Relaxed surfaces of Sc2Ni2Zn (P4/mbm)

Miller indices refer to the conventional cell with roughly a = 7.0 Å, c = 3.3 Å. A slab's termination, or an adsorbate's site, needn't be the most stable one. Unless it was free, the lattice is the bulk crystal's, which may come from another functional.

A (201) slab (20 Ni, 20 Sc and 10 Zn atoms), relaxed in r2SCAN:
50
Lattice="6.7906 0 0 0 9.6443 0 0 0 25.7539" pbc="T T F"
Sc 4.488 0.519 7.747
Ni 4.447 3.15 7.742
Sc 5.698 5.341 7.747
Ni 5.739 7.972 7.742
Zn 0.005 2.534 8.235
Zn 3.39 7.356 8.235
Sc 2.225 4.601 8.461
Sc 1.17 9.423 8.461
Ni 2.503 1.981 8.585
Ni 0.892 6.803 8.585
Ni 5.895 0.631 9.781
Ni 4.291 5.453 9.781
Sc 4.552 2.839 10.147
Sc 5.634 7.661 10.147
Zn 3.376 0.053 10.431
Zn 0.019 4.875 10.431
Sc 1.226 2.082 10.843
Sc 2.169 6.904 10.843
Ni 2.524 4.282 11.059
Ni 0.871 9.104 11.059
Ni 5.963 3.103 12.269
Ni 4.223 7.925 12.269
Sc 5.605 0.427 12.498
Sc 4.581 5.249 12.498
Zn 3.395 2.472 12.877
Zn 0 7.295 12.877
Sc 1.186 4.518 13.256
Sc 2.21 9.34 13.256
Ni 0.827 1.842 13.485
Ni 2.568 6.664 13.485
Ni 4.266 0.663 14.695
Ni 5.92 5.485 14.695
Sc 5.564 2.863 14.911
Sc 4.621 7.685 14.911
Zn 6.772 0.07 15.323
Zn 3.414 4.892 15.323
Sc 2.239 2.106 15.607
Sc 1.157 6.928 15.607
Ni 0.896 4.314 15.973
Ni 2.499 9.136 15.973
Ni 4.288 2.964 17.169
Ni 5.898 7.786 17.169
Sc 4.565 0.344 17.293
Sc 5.62 5.167 17.293
Zn 6.786 2.411 17.519
Zn 3.4 7.233 17.519
Ni 2.344 1.795 18.012
Sc 2.302 4.426 18.007
Ni 1.051 6.617 18.012
Sc 1.093 9.248 18.007

A (211) slab (40 Ni, 40 Sc and 20 Zn atoms), relaxed in r2SCAN:
100
Lattice="9.6443 0 0 4.8631 14.4117 0 0 0 26.2602" pbc="T T F"
Zn 9.598 0.003 7.841
Sc 9.436 6.265 8.355
Sc 11.782 13.439 8.38
Ni 6.77 6.55 8.482
Sc 6.941 12.407 8.52
Ni 9.135 13.821 8.474
Sc 10.043 2.828 8.554
Ni 3.042 2.913 8.6
Sc 4.475 5.217 8.592
Ni 5.446 10.106 8.608
Sc 12.48 10.053 8.637
Zn 7.304 4.071 8.676
Zn 9.727 11.308 8.686
Ni 7.914 1.521 8.812
Ni 4.322 12.206 8.849
Ni 10.237 8.859 8.906
Sc 5.274 1.809 8.995
Ni 1.818 4.89 9.049
Sc 7.657 8.984 9.003
Zn 2.374 0.757 9.587
Zn 4.897 7.975 9.712
Ni 5.476 3.789 10.506
Sc 11.715 7.039 10.474
Ni 7.901 10.979 10.496
Ni 6.653 0.31 10.591
Ni 9.094 7.497 10.575
Sc 14.117 14.2 10.578
Sc 6.96 6.057 10.833
Sc 9.407 13.27 10.82
Zn 9.727 4.827 10.887
Zn 12.173 12.025 10.878
Ni 10.34 2.205 10.973
Sc 2.873 3.578 11
Ni 4.295 5.871 11.048
Ni 12.787 9.397 11.005
Sc 5.277 10.849 10.965
Ni 6.764 13.083 11.003
Sc 7.702 2.643 11.2
Sc 10.138 9.872 11.223
Zn 4.937 1.635 12.045
Zn 7.338 8.839 12.026
Sc 2.025 0.602 12.749
Ni 9.031 1.122 12.828
Sc 4.457 7.816 12.766
Ni 11.45 8.299 12.793
Ni 7.923 4.575 12.851
Ni 10.321 11.77 12.893
Zn 2.472 5.62 13.13
Sc 9.34 6.816 13.082
Zn 4.904 12.826 13.13
Sc 11.804 13.993 13.099
Sc 5.249 4.423 13.179
Sc 7.649 11.658 13.161
Ni 6.666 6.665 13.409
Ni 5.558 10.118 13.432
Ni 9.131 13.881 13.367
Ni 3.139 2.941 13.467
Sc 10.132 3.424 13.494
Sc 12.564 10.638 13.511
Zn 7.251 2.4 14.235
Zn 9.653 9.605 14.215
Sc 4.451 1.368 15.037
Sc 6.887 8.596 15.06
Ni 10.294 5.369 15.212
Sc 9.312 0.39 15.295
Ni 1.802 1.842 15.255
Sc 11.716 7.661 15.26
Ni 4.25 9.034 15.287
Ni 12.688 12.568 15.258
Sc 7.629 5.182 15.427
Zn 4.862 6.412 15.373
Sc 10.045 12.381 15.44
Zn 7.279 13.626 15.382
Ni 5.495 3.742 15.686
Ni 7.937 10.929 15.67
Sc 5.335 11.451 15.682
Ni 6.688 0.26 15.765
Sc 2.874 4.2 15.786
Ni 9.114 7.45 15.754
Zn 9.692 3.265 16.549
Zn 12.215 10.482 16.674
Ni 3.127 6.35 17.211
Sc 6.932 2.255 17.257
Sc 9.315 9.43 17.266
Ni 4.352 2.38 17.354
Ni 6.676 9.719 17.448
Ni 5.486 13.445 17.411
Sc 2.109 1.187 17.623
Zn 7.285 7.168 17.584
Zn 9.725 14.343 17.574
Ni 9.144 1.133 17.652
Sc 10.115 6.023 17.668
Ni 11.547 8.326 17.66
Sc 4.546 8.411 17.706
Sc 12.511 13.244 17.74
Ni 7.819 4.69 17.778
Ni 10.318 11.83 17.786
Sc 5.153 4.974 17.905
Sc 7.67 12.212 17.88
Zn 4.991 11.236 18.419

A (221) slab (24 Ni, 24 Sc and 12 Zn atoms), relaxed in r2SCAN:
60
Lattice="9.6443 0 0 4.8631 8.3285 0 0 0 26.6947" pbc="T T F"
Sc 1.859 1.994 7.751
Sc 5.216 5.753 8.136
Ni 10.207 5.167 8.332
Zn 4.699 2.623 8.609
Zn 11.928 6.906 8.642
Ni 6.663 7.921 8.597
Ni 7.886 5.821 8.71
Sc 9.241 8.015 8.699
Sc 7.519 3.419 9.305
Ni 6.473 0.935 9.352
Ni 10.101 3.087 9.411
Sc 9.218 0.568 9.539
Sc 2.657 4.314 9.949
Ni 5.397 4.42 10.257
Ni 4.103 6.504 10.287
Zn 2.35 1.336 10.422
Zn 9.562 5.535 10.568
Sc 6.738 6.67 10.853
Ni 8.973 7.935 11.231
Ni 7.702 1.786 11.327
Sc 5.105 2.09 11.357
Sc 11.647 7.59 11.466
Sc 9.947 2.863 12.006
Zn 7.201 4.107 12.331
Ni 11.387 5.138 12.295
Ni 2.97 3.025 12.365
Zn 14.348 8.246 12.427
Sc 4.369 5.301 12.726
Ni 5.271 0.423 13.292
Sc 2.622 0.632 13.316
Sc 9.29 6.207 13.379
Ni 6.641 6.416 13.402
Sc 7.543 1.538 13.969
Ni 8.943 3.814 14.329
Zn 12.071 6.922 14.268
Ni 10.169 1.701 14.4
Zn 4.711 2.731 14.363
Sc 11.609 3.975 14.689
Sc 5.128 7.577 15.228
Sc 6.808 4.748 15.338
Ni 4.21 5.052 15.368
Ni 7.803 7.232 15.464
Sc 5.174 0.168 15.842
Zn 2.351 1.304 16.127
Zn 9.562 5.503 16.273
Ni 7.809 0.334 16.408
Ni 6.516 2.419 16.438
Sc 9.256 2.524 16.746
Sc 12.338 6.271 17.156
Ni 11.455 3.752 17.284
Ni 5.439 5.904 17.343
Sc 4.394 3.42 17.39
Ni 4.026 1.018 17.985
Sc 7.535 7.152 17.996
Zn 7.213 4.216 18.086
Ni 10.112 7.246 18.098
Zn 4.847 8.261 18.053
Ni 1.706 1.672 18.362
Sc 6.696 1.085 18.559
Sc 10.053 4.845 18.944
